Relaxed surfaces of BaSn2O5 (C2/c)

Miller indices refer to the conventional cell with roughly a = 12.2 Å, b = 16.0 Å, c = 5.5 Å, beta = 96.8°. A slab's termination, or an adsorbate's site, needn't be the most stable one. Unless it was free, the lattice is the bulk crystal's, which may come from another functional.

A (100) slab (8 Ba, 40 O and 16 Sn atoms), relaxed in r2SCAN:
64
Lattice="5.4867 0 0 0 15.9822 0 0 0 26.9494" pbc="T T F"
Ba 4.02 2.193 8.193
Ba 1.277 13.789 8.193
O 2.757 0.302 9.062
O 0.014 15.681 9.062
O 0.773 2.515 9.185
O 3.516 13.467 9.185
O 3.166 4.19 9.437
O 0.423 11.792 9.437
O 0.489 5.619 9.454
O 3.274 7.198 9.471
O 0.531 8.785 9.471
O 3.233 10.364 9.454
Sn 1.236 0.819 10.37
Sn 1.431 7.184 10.416
Sn 4.174 8.798 10.416
Sn 3.98 15.163 10.37
Sn 1.392 3.954 10.465
Sn 4.162 5.556 10.503
Sn 1.418 10.426 10.503
Sn 4.135 12.029 10.465
O 5.03 0.564 11.471
O 2.319 5.654 11.548
O 5.098 7.227 11.505
O 2.355 8.755 11.505
O 5.062 10.328 11.548
O 2.287 15.418 11.471
O 1.971 2.378 11.572
O 4.714 13.604 11.572
O 5.191 4.268 11.68
O 2.448 11.714 11.68
Ba 4.064 2.206 13.06
Ba 1.321 13.776 13.06
Ba 0.672 5.785 13.89
Ba 3.415 10.197 13.89
O 5.031 3.723 15.27
O 2.288 12.259 15.27
O 5.124 0.764 15.445
O 2.417 2.337 15.401
O 2.764 5.613 15.377
O 0.021 10.37 15.377
O 5.16 13.645 15.401
O 2.38 15.218 15.445
O 5.192 7.427 15.478
O 2.448 8.556 15.478
Sn 0.574 2.435 16.446
Sn 3.317 13.547 16.446
Sn 3.305 0.807 16.533
Sn 3.344 4.038 16.484
Sn 0.6 11.945 16.484
Sn 0.561 15.175 16.533
Sn 3.499 7.172 16.58
Sn 0.756 8.81 16.58
O 1.461 0.794 17.478
O 4.246 2.373 17.495
O 1.569 3.801 17.512
O 4.312 12.181 17.512
O 1.503 13.61 17.495
O 4.204 15.189 17.478
O 3.962 5.476 17.765
O 1.219 10.506 17.765
O 1.978 7.689 17.888
O 4.722 8.293 17.888
Ba 0.715 5.798 18.756
Ba 3.458 10.184 18.756

A (110) slab (8 Ba, 40 O and 16 Sn atoms), relaxed in r2SCAN with the first 36 atoms held:
64
Lattice="5.4867 0 0 0.7512 10.0145 0 0 0 34.6428" pbc="T T F"
O 3.036 3.637 12.352
O 1.082 7.297 12.358
Sn 2.123 5.599 12.547
Ba 2.117 9.847 12.552
O 5.778 4.858 13.315
Sn 4.866 6.877 13.513
O 4.217 8.753 13.458
O 3.163 5.881 14.233
O 0.208 0.41 14.655
Ba 4.109 3.249 15.133
O 2.951 1.068 15.153
O 5.515 7.337 15.332
Sn 4.866 9.372 15.397
Sn 1.372 0.642 16.368
O 0.722 2.678 16.433
Ba 2.129 6.765 16.632
O 3.287 8.946 16.613
O 6.03 9.605 17.11
O 3.074 4.133 17.533
O 2.021 1.262 18.308
Sn 1.372 3.138 18.253
O 0.46 5.157 18.451
Ba 4.121 0.168 19.213
Sn 4.115 4.416 19.218
O 5.156 2.717 19.407
O 3.202 6.378 19.414
O 2.284 3.88 20.141
Sn 1.372 5.737 20.216
O 5.946 7.612 20.347
O 5.028 5.141 21.052
Sn 4.115 7.016 21.182
O 3.203 8.873 21.257
O 5.067 0.021 21.991
O 2.284 6.375 21.984
Ba 0.615 2.571 22.185
Sn 1.372 8.337 22.18
O 3.792 0.966 8.057
O 1.239 2.191 8.855
Sn 2.204 0.21 9.007
O 3.307 8.329 9.088
Sn 4.866 1.647 9.583
Ba 5.639 7.488 9.675
O 3.984 3.591 9.781
O 1.11 9.907 9.903
Sn 2.135 3.021 10.532
O 3.059 1.155 10.689
O 1.204 4.89 10.689
O 0.326 2.406 11.414
Sn 4.868 4.247 11.556
O 3.974 6.128 11.618
O 5.019 7.596 22.95
O 2.735 1.484 23.07
Sn 4.097 9.611 23.136
O 2.382 8.668 23.883
O 4.848 3.353 24.153
O 2.187 3.858 24.595
Ba 3.664 5.868 24.787
O 3.948 0.064 24.969
Sn 3.36 2.177 24.974
Sn 0.581 3.516 25.818
O 1.781 1.857 26.193
O 5.65 5.368 26.246
Ba 1.262 9.855 26.272
O 4.651 2.25 26.557

A (100) slab (12 Ba, 60 O and 24 Sn atoms), relaxed in r2SCAN with the first 36 atoms held:
96
Lattice="5.4867 0 0 0 15.9822 0 0 0 32.9854" pbc="T T F"
Ba 4.121 2.141 13.013
Ba 1.378 13.841 13.013
Ba 0.615 5.85 13.936
Ba 3.358 10.132 13.936
O 5.067 3.698 15.318
O 2.715 5.522 15.318
O 4.943 7.579 15.266
O 2.2 8.404 15.266
O 5.458 10.46 15.318
O 2.323 12.284 15.318
O 2.452 2.328 15.434
O 5.195 13.654 15.434
O 5.194 0.774 15.467
O 2.451 15.208 15.467
Sn 3.364 0.801 16.493
Sn 0.62 2.457 16.493
Sn 3.364 4.059 16.493
Sn 3.364 7.186 16.493
Sn 0.62 8.796 16.493
Sn 0.62 11.924 16.493
Sn 3.364 13.525 16.493
Sn 0.62 15.181 16.493
O 1.533 0.774 17.519
O 4.276 15.208 17.519
O 4.276 2.328 17.552
O 1.533 13.654 17.552
O 1.661 3.698 17.667
O 4.013 5.522 17.667
O 1.784 7.579 17.719
O 4.528 8.404 17.719
O 1.27 10.46 17.667
O 4.404 12.284 17.667
Ba 0.626 5.85 19.049
Ba 3.37 10.132 19.049
Ba 2.607 2.141 19.972
Ba 5.35 13.841 19.972
Ba 4.075 2.244 8.173
Ba 1.332 13.738 8.173
O 2.868 0.332 9.071
O 0.125 15.65 9.071
O 0.811 2.507 9.197
O 3.554 13.475 9.197
O 3.186 4.193 9.433
O 0.442 11.789 9.433
O 0.505 5.61 9.452
O 3.292 7.196 9.466
O 0.549 8.786 9.466
O 3.248 10.372 9.452
Sn 1.33 0.823 10.361
Sn 1.449 7.184 10.411
Sn 4.192 8.799 10.411
Sn 4.073 15.16 10.361
Sn 1.417 3.962 10.479
Sn 4.18 5.556 10.509
Sn 1.437 10.426 10.509
Sn 4.161 12.02 10.479
O 5.162 0.504 11.501
O 2.332 5.655 11.544
O 5.116 7.224 11.492
O 2.372 8.758 11.492
O 5.075 10.327 11.544
O 2.419 15.478 11.501
O 2.025 2.387 11.574
O 4.769 13.595 11.574
O 5.203 4.248 11.676
O 2.46 11.734 11.676
O 1.524 4.248 21.309
O 4.267 11.734 21.309
O 4.702 2.387 21.411
O 4.396 5.655 21.441
O 1.652 10.327 21.441
O 1.959 13.595 21.411
O 1.566 0.504 21.484
O 1.612 7.224 21.493
O 4.355 8.758 21.493
O 4.309 15.478 21.484
Sn 5.31 3.962 22.507
Sn 2.547 5.556 22.477
Sn 5.291 10.426 22.477
Sn 2.567 12.02 22.507
Sn 5.398 0.823 22.625
Sn 5.279 7.184 22.575
Sn 2.536 8.799 22.575
Sn 2.654 15.16 22.625
O 0.736 5.61 23.533
O 3.435 7.196 23.52
O 0.692 8.786 23.52
O 3.479 10.372 23.533
O 3.542 4.193 23.553
O 0.798 11.789 23.553
O 0.43 2.507 23.788
O 3.173 13.475 23.788
O 3.86 0.332 23.915
O 1.116 15.65 23.915
Ba 2.652 2.244 24.812
Ba 5.396 13.738 24.812
